Relaxed crystal structures

PbBi3O4Te2 (Amm2), relaxed in r2SCAN:
{"group": "Amm2", "cell": {"a": 5.603, "b": 5.606, "c": 13.751}, "sites": [["Pb", "2a", 0, 0, 0.348], ["Bi", "2a", 0, 0, 0.6597], ["Bi", "2b", 0.5, 0, 0.8301], ["Bi", "2b", 0.5, 0, 0.1601], ["O", "8f", 0.2562, 0.2567, 0.2459], ["Te", "2a", 0, 0, 0.0089], ["Te", "2b", 0.5, 0, 0.5024]]}

BaBi3O4Te2 (Amm2), relaxed in r2SCAN:
{"group": "Amm2", "cell": {"a": 5.682, "b": 5.673, "c": 14.217}, "sites": [["Ba", "2a", 0, 0, 0.358], ["Bi", "2a", 0, 0, 0.6633], ["Bi", "2b", 0.5, 0, 0.8216], ["Bi", "2b", 0.5, 0, 0.1626], ["O", "8f", 0.2605, 0.2608, 0.244], ["Te", "2a", 0, 0, 0.0184], ["Te", "2b", 0.5, 0, 0.5094]]}

CaBi3O4Te2 (Amm2), relaxed in r2SCAN:
{"group": "Amm2", "cell": {"a": 5.563, "b": 5.566, "c": 13.521}, "sites": [["Ca", "2a", 0, 0, 0.345], ["Bi", "2a", 0, 0, 0.6695], ["Bi", "2b", 0.5, 0, 0.8423], ["Bi", "2b", 0.5, 0, 0.1694], ["O", "8f", 0.2536, 0.2543, 0.255], ["Te", "2a", 0, 0, 0.0067], ["Te", "2b", 0.5, 0, 0.5017]]}

Bi9O8Te3 (C2/m), relaxed in r2SCAN:
{"group": "C2/m", "cell": {"a": 11.236, "b": 11.24, "c": 7.129, "beta": 113.2}, "sites": [["Bi", "2a", 0, 0, 0], ["Te", "2b", 0, 0.5, 0], ["Te", "4e", 0.25, 0.25, 0], ["Bi", "4i", 0.3271, 0, 0.3133], ["Bi", "4i", 0.8291, 0, 0.311], ["Bi", "8j", 0.0779, 0.2497, 0.3115], ["O", "8j", 0.2496, 0.1258, 0.4996], ["O", "4h", 0, 0.1254, 0.5], ["O", "4h", 0, 0.3738, 0.5]]}

CaBi3O4Te2 (Cmcm), relaxed in r2SCAN:
{"group": "Cmcm", "cell": {"a": 5.565, "b": 13.543, "c": 11.117}, "sites": [["Ca", "4c", 0, 0.8416, 0.25], ["Bi", "4c", 0, 0.1657, 0.25], ["Bi", "8f", 0, 0.3364, -0.0023], ["O", "16h", 0.2541, 0.7507, 0.1232], ["Te", "4a", 0, 0, 0], ["Te", "4c", 0, 0.4978, 0.25]]}

CaBi3O4Te2 (C2), no spin, relaxed in r2SCAN:
{"group": "C2", "cell": {"a": 5.563, "b": 13.539, "c": 5.563, "beta": 94.7}, "sites": [["Ca", "2a", 0, 0, 0], ["Bi", "2a", 0, 0.6757, 0], ["Bi", "2b", 0, 0.1761, 0.5], ["Bi", "2b", 0, 0.503, 0.5], ["O", "4c", 0.2435, 0.5959, 0.7439], ["O", "4c", 0.2482, 0.5848, 0.2511], ["Te", "2a", 0, 0.3401, 0], ["Te", "2b", 0, 0.8432, 0.5]]}
